Relaxed surfaces of Ca2Zr5N8 (C2/m)

Miller indices refer to the conventional cell with roughly a = 14.3 Å, b = 3.3 Å, c = 11.2 Å, beta = 128.8°. A slab's termination, or an adsorbate's site, needn't be the most stable one. Unless it was free, the lattice is the bulk crystal's, which may come from another functional.

A (20-1) slab (4 Ca, 16 N and 10 Zr atoms), relaxed in r2SCAN:
30
Lattice="3.3004 0 0 -1.6502 8.7359 0 0 0 27.8554" pbc="T T F"
N 1.65 2.147 7.514
Zr 0 3.377 7.816
N 1.65 4.94 8.289
Ca 0 6.665 8.434
N 1.65 8.422 9.109
Zr 1.65 1.057 9.291
N 0 2.896 9.889
Zr 1.65 4.464 10.374
N 0 5.957 10.798
Zr 1.65 7.787 11.299
N 1.65 0.39 11.452
Ca 0 2.078 12.289
N 1.65 3.951 12.62
Zr 0 5.56 13.028
N 1.65 6.853 13.192
N 0 2.139 14.663
Zr 1.65 3.432 14.827
N 0 5.041 15.235
Ca 1.65 6.913 15.566
N 0 8.602 16.404
Zr 0 1.205 16.556
N 1.65 3.034 17.058
Zr 0 4.527 17.481
N 1.65 6.096 17.967
Zr 0 7.935 18.565
N 0 0.569 18.746
Ca 1.65 2.327 19.422
N 0 4.052 19.566
Zr 1.65 5.615 20.04
N 0 6.844 20.341

A (112) slab (10 Ca, 40 N and 25 Zr atoms), relaxed in r2SCAN:
75
Lattice="7.3404 0 0 -2.0071 11.8476 0 0 0 25.128" pbc="T T F"
N 6.876 0.405 7.355
Ca 4.856 6.863 7.646
Ca 1.853 0.532 7.713
Zr 6.331 2.305 7.819
N 1.27 3.125 7.827
N 5.636 4.474 7.835
N 3.675 9.011 7.801
Zr 3.282 11.08 7.936
N 4.189 1.695 7.978
Zr 3.335 3.652 8.006
Zr 0.471 5.185 7.995
Zr 1.76 8.291 8.003
N 2.576 5.877 8.06
N -0.141 7.215 8.064
N 1.145 10.292 8.071
N 6.244 2.452 9.871
N 3.032 11.246 10.037
N 3.472 3.801 10.11
N 0.441 5.207 10.099
Ca 4.173 9.06 10.133
Zr 0.908 10.442 10.132
Zr 4.414 1.415 10.189
Zr 5.644 4.453 10.164
Zr 2.727 5.949 10.178
N 4.84 6.649 10.198
Zr -0.362 7.412 10.17
N 1.831 8.086 10.226
Ca 1.148 2.723 10.296
N 2.343 0.597 10.395
N -0.898 9.398 10.505
N 5.482 4.634 12.23
N 4.238 1.577 12.407
Zr 2.194 0.755 12.513
N 2.73 6.002 12.466
Zr 4.892 6.629 12.547
N -0.248 7.379 12.506
Ca 3.418 11.238 12.477
Zr 3.662 3.59 12.615
Zr 1.925 8.097 12.564
N 4.097 8.814 12.622
Zr -1.043 9.564 12.581
N 1.618 2.769 12.721
Ca 0.432 4.955 12.651
N 1.119 10.191 12.662
N -1.632 11.559 12.898
N 4.747 6.795 14.623
N 3.513 3.748 14.733
Ca 4.709 1.623 14.832
Zr 1.443 2.93 14.94
N 2.019 8.107 14.902
N -0.99 9.544 14.93
Zr 1.123 10.244 14.95
N 2.384 0.544 15.018
Zr 2.941 5.751 14.996
Ca -0.323 7.133 14.995
Zr 4.211 8.781 14.958
N 3.409 10.986 15.029
Zr -1.794 11.74 14.964
N 0.817 4.948 15.091
N 6.953 1.894 15.257
Zr 2.522 0.694 17.122
N 1.667 2.651 17.15
N 2.705 5.901 17.057
Zr 2.089 7.902 17.125
N 3.991 8.978 17.064
N 1.273 10.316 17.068
Zr 3.379 11.008 17.133
Zr 0.567 5.113 17.192
N 4.586 1.22 17.301
Zr 6.866 2.04 17.309
N 0.174 7.182 17.327
N -1.787 11.719 17.293
Ca 4.004 3.813 17.415
Ca -1.007 9.33 17.482
N 6.321 3.941 17.773

A (10-1) slab (8 Ca, 32 N and 20 Zr atoms), relaxed in r2SCAN:
60
Lattice="3.3004 0 0 0 22.778 0 0 0 25.4761" pbc="T T F"
N 1.66 2.895 7.963
N 1.66 14.284 7.963
N 0.01 9.067 8.19
N 0.01 20.456 8.19
Zr 0.01 1.911 8.522
Zr 0.01 13.3 8.522
Zr 1.66 7.844 8.612
Zr 1.66 19.233 8.612
N 0.01 6.406 9.289
N 0.01 17.795 9.289
N 1.66 0.259 9.431
N 1.66 11.648 9.431
Ca 1.66 4.592 9.526
Ca 1.66 15.981 9.526
Zr 0.01 10.278 9.814
Zr 0.01 21.667 9.814
N 0.01 2.713 10.541
N 0.01 14.102 10.541
N 1.66 8.684 10.582
N 1.66 20.073 10.582
Zr 1.66 1.443 11.315
Zr 0.01 7.061 11.292
Zr 1.66 12.832 11.315
Zr 0.01 18.45 11.292
N 0.01 0.031 12.045
N 1.66 5.819 11.976
N 0.01 11.42 12.045
N 1.66 17.208 11.976
Ca 0.01 4.038 12.619
Ca 0.01 15.427 12.619
Ca 1.66 9.723 12.793
Ca 1.66 21.112 12.793
N 1.66 2.341 13.367
N 0.01 7.941 13.436
N 1.66 13.73 13.367
N 0.01 19.33 13.436
Zr 0.01 0.928 14.097
Zr 1.66 6.699 14.12
Zr 0.01 12.317 14.097
Zr 1.66 18.088 14.12
N 0.01 5.076 14.83
N 0.01 16.465 14.83
N 1.66 11.047 14.871
N 1.66 22.436 14.871
Zr 1.66 3.482 15.598
Zr 1.66 14.871 15.598
Ca 0.01 9.168 15.886
Ca 0.01 20.557 15.886
N 0.01 2.112 15.981
N 0.01 13.501 15.981
N 1.66 7.354 16.123
N 1.66 18.743 16.123
Zr 0.01 5.916 16.8
Zr 0.01 17.305 16.8
Zr 1.66 0.46 16.89
Zr 1.66 11.849 16.89
N 1.66 4.693 17.222
N 1.66 16.082 17.222
N 0.01 10.866 17.449
N 0.01 22.255 17.449
